Relaxed structures: Fm-3m Pb(100) on Pnma SrCO3(101)

4 cells of Pb(100) on 1 of SrCO3(101), with [001] along [010]; the film is strained by +3.6% and +2.9% in the plane and −5.5% along its normal. The learned potential PET-MAD placed the film on the substrate, for up to three pairs of terminations. DFT then relaxed up to 6 Å on each side of the interface, with the rest of the substrate held and the rest of the film rigid, and the same atoms of each slab alone.

The interface (C16O48Pb20Sr16), relaxed in r2SCAN+rVV10:
100
Lattice="5.1074 0 0 0 10.2787 0 0 0 43.2" pbc="T T F"
O 2.699 10.059 6.519
O 4.949 10.053 6.524
C 3.825 0.295 6.841
Sr 1.27 1.914 7.002
O 0.164 4.204 7.347
O 2.385 4.184 7.373
O 3.827 1.422 7.501
C 1.277 4.77 7.622
Sr 1.274 8.334 7.659
O 1.282 5.925 8.231
O 3.829 7.765 8.359
Sr 3.829 5.321 9.142
C 3.829 8.764 9.164
O 1.277 1.886 9.437
O 2.717 9.292 9.543
O 4.94 9.289 9.547
Sr 3.83 1.368 10.102
C 1.278 3.012 10.07
O 2.391 3.546 10.419
O 0.164 3.553 10.407
O 2.717 6.633 11.296
O 4.944 6.63 11.301
Sr 1.277 8.806 11.63
C 3.831 7.151 11.682
O 0.158 0.875 12.167
O 2.395 0.875 12.167
Sr 1.277 4.817 12.44
O 3.831 8.241 12.372
C 1.277 1.408 12.54
O 3.831 4.31 13.222
O 1.277 2.426 13.333
C 3.831 5.328 14.015
Sr 3.831 1.919 14.115
O 1.277 8.774 14.183
O 2.712 5.861 14.388
O 4.949 5.861 14.388
Sr 3.831 8.209 14.925
C 1.277 9.864 14.874
O 0.158 0.116 15.249
O 2.395 0.116 15.249
O 2.712 3.217 16.143
O 4.949 3.217 16.143
C 3.831 3.748 16.519
Sr 1.277 5.403 16.468
O 0.158 7.751 17.005
O 2.395 7.751 17.005
O 3.831 4.838 17.209
Sr 1.277 1.415 17.277
C 1.277 8.283 17.378
O 3.831 0.907 18.059
O 1.277 9.302 18.17
C 3.831 1.925 18.852
O 1.277 5.37 19.02
Sr 3.831 8.794 18.952
O 2.712 2.458 19.225
O 4.949 2.458 19.225
C 1.277 6.448 19.728
Sr 3.83 4.811 19.75
O 0.164 6.975 20.105
O 2.39 6.976 20.105
O 2.712 10.07 20.975
O 4.945 10.07 20.977
C 3.828 0.325 21.326
Sr 1.276 1.975 21.284
O 0.158 4.331 21.844
O 2.39 4.332 21.841
O 3.829 1.444 21.969
C 1.274 4.85 22.223
Sr 1.275 8.277 22.217
O 1.273 5.845 23.034
O 3.827 7.704 23.046
Sr 3.826 5.31 23.747
C 3.828 8.807 23.729
O 1.273 1.874 23.865
O 2.718 9.373 24.029
O 4.94 9.37 24.033
Sr 3.828 1.363 24.436
C 1.272 3.001 24.508
O 0.149 3.525 24.84
O 2.396 3.526 24.83
Pb 1.229 9.271 26.863
Pb 3.782 7.248 26.986
Pb 1.232 5.034 27.144
Pb 3.748 2.154 27.887
Pb 3.789 5.11 29.45
Pb 3.796 9.661 29.383
Pb 1.239 7.429 29.518
Pb 1.202 2.564 29.622
Pb 3.773 2.283 31.906
Pb 1.219 4.853 31.906
Pb 3.773 7.423 31.906
Pb 1.219 9.992 31.906
Pb 1.22 2.281 34.362
Pb 3.774 4.851 34.362
Pb 1.22 7.421 34.362
Pb 3.774 9.991 34.362
Pb 3.777 2.28 36.627
Pb 1.224 4.85 36.627
Pb 3.777 7.42 36.627
Pb 1.224 9.989 36.627

The strained slab of Fm-3m Pb(100) alone (Pb20), relaxed in r2SCAN+rVV10:
20
Lattice="5.1074 0 0 0 10.2787 0 0 0 23.04" pbc="T T F"
Pb 3.715 1.88 6.914
Pb 1.161 4.449 6.914
Pb 3.715 7.019 6.914
Pb 1.161 9.589 6.914
Pb 1.16 1.88 9.033
Pb 3.713 4.45 9.033
Pb 1.16 7.019 9.033
Pb 3.713 9.589 9.033
Pb 3.716 1.879 11.504
Pb 1.163 4.449 11.504
Pb 3.716 7.018 11.504
Pb 1.163 9.588 11.504
Pb 1.163 1.877 13.959
Pb 3.717 4.447 13.959
Pb 1.163 7.016 13.959
Pb 3.717 9.586 13.959
Pb 3.721 1.876 16.225
Pb 1.167 4.445 16.225
Pb 3.721 7.015 16.225
Pb 1.167 9.585 16.225
